Relaxed structures: Fm-3m Ir(100) on I4/mmm Y2BiO2(001)

2 cells of Ir(100) on 1 of Y2BiO2(001), with [010] along [010]; the film is strained by +0.6% and +0.6% in the plane and −0.4% along its normal. The learned potential PET-MAD placed the film on the substrate, for up to three pairs of terminations. DFT then relaxed up to 6 Å on each side of the interface, with the rest of the substrate held and the rest of the film rigid, and the same atoms of each slab alone.

The interface (Bi2Ir14O4Y4), relaxed in r2SCAN+rVV10:
24
Lattice="3.8552 0 0 0 3.8552 0 0 0 38.4" pbc="T T F"
Bi 3.847 3.854 6.611
Y 1.917 1.928 9.076
O 1.919 0.001 10.195
O 3.847 1.929 10.195
Y 3.845 0.002 11.282
Bi 1.928 1.928 13.492
Y 3.849 0.009 15.815
O 1.921 0.009 16.872
O 3.849 1.936 16.872
Y 1.921 1.937 18.011
Ir 1.911 0.012 20.536
Ir 3.839 1.94 20.536
Ir 3.838 0.012 22.328
Ir 1.911 1.94 22.354
Ir 1.911 0.012 24.292
Ir 3.839 1.94 24.292
Ir 3.839 0.012 26.18
Ir 1.911 1.94 26.18
Ir 1.911 0.012 28.103
Ir 3.838 1.939 28.103
Ir 3.84 0.011 30.023
Ir 1.913 1.938 30.023
Ir 1.915 0.01 31.835
Ir 3.843 1.938 31.835

The strained slab of Fm-3m Ir(100) alone (Ir14), relaxed in r2SCAN+rVV10:
14
Lattice="3.8552 0 0 0 3.8552 0 0 0 25.6" pbc="T T F"
Ir 1.904 0.016 7.168
Ir 3.832 1.944 7.168
Ir 3.832 0.016 8.966
Ir 1.904 1.944 8.966
Ir 1.905 0.016 10.916
Ir 3.832 1.944 10.916
Ir 3.832 0.016 12.799
Ir 1.905 1.944 12.799
Ir 1.904 0.015 14.722
Ir 3.832 1.943 14.722
Ir 3.834 0.014 16.643
Ir 1.906 1.942 16.643
Ir 1.909 0.014 18.454
Ir 3.837 1.941 18.454

The interface (Bi2Ir14O4Y4), relaxed in r2SCAN+rVV10:
24
Lattice="3.8552 0 0 0 3.8552 0 0 0 38.4" pbc="T T F"
Y 1.924 1.931 7.059
O 1.926 0.003 8.031
O 3.852 1.931 8.028
Y 3.85 0.001 9.255
Bi 1.928 1.928 11.317
Y 3.85 0.004 13.377
O 1.922 0.004 14.572
O 3.85 1.932 14.571
Y 1.922 1.932 15.592
Bi 3.839 0.006 17.921
Ir 1.91 0.006 19.913
Ir 3.837 1.934 19.914
Ir 3.837 0.006 21.759
Ir 1.909 1.934 21.796
Ir 1.909 0.006 23.69
Ir 3.837 1.934 23.69
Ir 3.837 0.006 25.595
Ir 1.909 1.934 25.595
Ir 1.909 0.006 27.518
Ir 3.837 1.933 27.518
Ir 3.838 0.005 29.439
Ir 1.911 1.932 29.439
Ir 1.914 0.004 31.25
Ir 3.841 1.932 31.25
